Relaxed crystal structures

BiZrO4 (P2/c), relaxed in r2SCAN:
{"group": "P2/c", "cell": {"a": 5.468, "b": 5.95, "c": 11.371, "beta": 117.27}, "sites": [["Bi", "2e", 0, 0.1819, 0.25], ["Bi", "2f", 0.5, 0.8155, 0.25], ["Zr", "4g", 0.2393, 0.3313, 0.9975], ["O", "4g", 0.1643, 0.4014, 0.604], ["O", "4g", 0.2111, 0.1298, 0.1385], ["O", "4g", 0.2601, 0.0887, 0.8704], ["O", "4g", 0.317, 0.4039, 0.3859]]}
